Relaxed structures: P-3m1 ZrTe2(0001) on Fm-3m CaF2(111)

7 cells of ZrTe2(0001) on 7 of CaF2(111), with [5-1-40] along [2-31]; the film is strained by −3.8% and −3.8% in the plane and +3.1% along its normal. The learned potential PET-MAD placed the film on the substrate, for up to three pairs of terminations. DFT then relaxed up to 6 Å on each side of the interface, with the rest of the substrate held and the rest of the film rigid, and the same atoms of each slab alone.

The interface (42 Ca, 84 F, 28 Te and 14 Zr atoms), relaxed in r2SCAN+rVV10:
168
Lattice="-1.9187 9.9698 0 -7.6747 -6.6465 0 0 0 44.8" pbc="T T F"
F -5.752 -3.321 6.982
F -7.67 0.002 6.982
F -3.833 0.002 6.982
F -9.589 3.325 6.982
F -5.752 3.325 6.982
F -1.914 3.325 6.982
F -3.833 6.649 6.982
Ca -7.673 -2.217 7.791
Ca -3.835 -2.217 7.791
Ca -5.754 1.106 7.791
Ca -1.917 1.106 7.791
Ca -7.673 4.429 7.791
Ca -3.835 4.429 7.791
Ca -1.917 7.753 7.791
F -7.67 -4.431 8.582
F -5.752 -1.108 8.582
F -1.914 -1.108 8.582
F -7.67 2.216 8.582
F -3.833 2.216 8.582
F -5.752 5.539 8.582
F -1.914 5.539 8.582
F -7.674 -2.216 10.124
F -3.837 -2.216 10.124
F -5.756 1.107 10.124
F -1.918 1.107 10.124
F -7.674 4.431 10.124
F -3.837 4.43 10.124
F -1.918 7.754 10.124
Ca -7.678 -4.432 10.908
Ca -5.76 -1.108 10.908
Ca -1.922 -1.108 10.908
Ca -7.678 2.215 10.908
Ca -3.841 2.215 10.908
Ca -5.76 5.538 10.908
Ca -1.922 5.538 10.908
F -5.756 -3.325 11.697
F -7.675 -0.002 11.697
F -3.837 -0.002 11.697
F -5.756 3.322 11.697
F -1.919 3.322 11.697
F -3.837 6.645 11.697
F -1.919 9.968 11.697
F -7.675 -4.431 13.268
F -5.756 -1.108 13.268
F -1.919 -1.108 13.268
F -7.675 2.216 13.268
F -3.837 2.216 13.268
F -5.756 5.539 13.268
F -1.919 5.539 13.268
Ca -5.756 -3.323 14.051
Ca -7.675 0 14.051
Ca -3.837 0 14.051
Ca 0 0 14.051
Ca -5.756 3.323 14.051
Ca -1.919 3.323 14.051
Ca -3.837 6.646 14.051
F -7.675 -2.216 14.834
F -3.837 -2.216 14.834
F -5.756 1.108 14.834
F -1.919 1.108 14.834
F -7.675 4.431 14.834
F -3.837 4.431 14.834
F -1.919 7.754 14.834
F -5.756 -3.323 16.401
F -7.675 0 16.401
F -3.837 0 16.401
F 0 0 16.401
F -5.756 3.323 16.401
F -1.919 3.323 16.401
F -3.837 6.646 16.401
Ca -7.675 -2.216 17.184
Ca -3.837 -2.216 17.184
Ca -5.756 1.108 17.184
Ca -1.919 1.108 17.184
Ca -7.675 4.431 17.184
Ca -3.837 4.431 17.184
Ca -1.919 7.754 17.184
F -7.675 -4.431 17.968
F -5.756 -1.108 17.968
F -1.919 -1.108 17.968
F -7.675 2.216 17.968
F -3.837 2.216 17.968
F -5.756 5.539 17.968
F -1.919 5.539 17.968
F -7.676 -2.216 19.531
F -3.837 -2.216 19.53
F -5.757 1.108 19.532
F -1.919 1.109 19.531
F -7.675 4.43 19.532
F -3.837 4.43 19.531
F -1.918 7.755 19.532
Ca -7.675 -4.428 20.311
Ca -5.756 -1.109 20.308
Ca -1.92 -1.108 20.308
Ca -7.675 2.216 20.308
Ca -3.835 2.214 20.311
Ca -5.755 5.54 20.308
Ca -1.921 5.537 20.311
F -5.755 -3.326 21.097
F -7.676 -0.003 21.096
F -3.84 0 21.096
F -0.003 0.003 21.096
F -5.753 3.324 21.095
F -1.918 3.324 21.103
F -3.836 6.649 21.096
F -7.671 -4.426 22.645
F -5.754 -1.119 22.637
F -1.929 -1.105 22.636
F -7.676 2.216 22.635
F -3.834 2.209 22.644
F -5.747 5.546 22.636
F -1.926 5.54 22.644
Ca -5.752 -3.316 23.426
Ca -7.683 -0.006 23.413
Ca -3.833 -0.008 23.425
Ca -0.002 0.009 23.414
Ca -5.748 3.32 23.41
Ca -1.918 3.322 23.439
Ca -3.845 6.647 23.426
F -7.682 -2.211 24.22
F -3.837 -2.217 24.24
F -5.768 1.082 24.178
F -1.913 1.109 24.221
F -7.646 4.436 24.182
F -3.836 4.422 24.22
F -1.936 7.778 24.187
Te -6.013 -1.971 27.205
Te -2.448 -0.549 27.203
Te -9.012 0.387 27.227
Te -5.463 1.844 27.231
Te -1.902 3.249 27.216
Te -8.498 4.191 27.23
Te -4.923 5.623 27.204
Zr -5.205 -4.038 29.049
Zr -4.652 -0.236 29.047
Zr -3.554 7.355 29.044
Zr -8.208 -1.671 29.069
Zr -1.101 1.181 29.068
Zr -7.668 2.134 29.066
Zr -4.104 3.572 29.068
Te -7.391 -3.722 30.897
Te -3.829 -2.292 30.881
Te -6.836 0.079 30.896
Te -3.288 1.506 30.896
Te -6.301 3.887 30.897
Te -2.732 5.309 30.896
Te -2.193 9.094 30.895
Te -6.003 -1.99 34.082
Te -2.439 -0.566 34.082
Te -9.018 0.383 34.082
Te -5.455 1.808 34.082
Te -1.891 3.232 34.082
Te -8.47 4.181 34.082
Te -4.906 5.605 34.082
Zr -5.179 -4.055 35.925
Zr -8.194 -1.681 35.925
Zr -4.631 -0.257 35.925
Zr -1.067 1.167 35.925
Zr -7.646 2.117 35.925
Zr -4.083 3.541 35.925
Zr -3.534 7.339 35.925
Te -7.369 -3.73 37.77
Te -3.806 -2.305 37.77
Te -6.821 0.068 37.77
Te -3.258 1.493 37.77
Te -6.273 3.866 37.77
Te -2.709 5.291 37.77
Te -2.161 9.089 37.77

The strained slab of P-3m1 ZrTe2(0001) alone (28 Te and 14 Zr atoms), relaxed in r2SCAN+rVV10:
42
Lattice="-1.9187 9.9698 0 -7.6747 -6.6465 0 0 0 24" pbc="T T F"
Te -6.021 -1.974 6.676
Te -2.459 -0.549 6.676
Te -5.475 1.824 6.677
Te -1.911 3.247 6.676
Te -8.489 4.196 6.676
Te -4.926 5.622 6.677
Te -1.363 7.045 6.676
Zr -5.2 -4.038 8.525
Zr -8.215 -1.665 8.523
Zr -4.651 -0.238 8.524
Zr -1.087 1.184 8.524
Zr -7.667 2.132 8.525
Zr -4.104 3.559 8.525
Zr -3.555 7.357 8.524
Te -7.39 -3.711 10.367
Te -3.825 -2.287 10.367
Te -6.84 0.087 10.367
Te -3.277 1.511 10.367
Te -6.294 3.883 10.367
Te -2.729 5.308 10.367
Te -2.181 9.107 10.367
Te -6.014 -1.975 13.637
Te -2.45 -0.551 13.637
Te -9.029 0.399 13.637
Te -5.466 1.823 13.637
Te -1.902 3.247 13.637
Te -8.481 4.197 13.637
Te -4.917 5.621 13.637
Zr -5.19 -4.04 15.479
Zr -8.205 -1.666 15.479
Zr -4.642 -0.242 15.479
Zr -1.079 1.183 15.479
Zr -7.657 2.132 15.479
Zr -4.094 3.556 15.479
Zr -3.545 7.354 15.479
Te -7.38 -3.714 17.324
Te -3.817 -2.29 17.324
Te -6.832 0.084 17.324
Te -3.269 1.508 17.324
Te -6.284 3.882 17.324
Te -2.72 5.306 17.324
Te -2.172 9.104 17.324
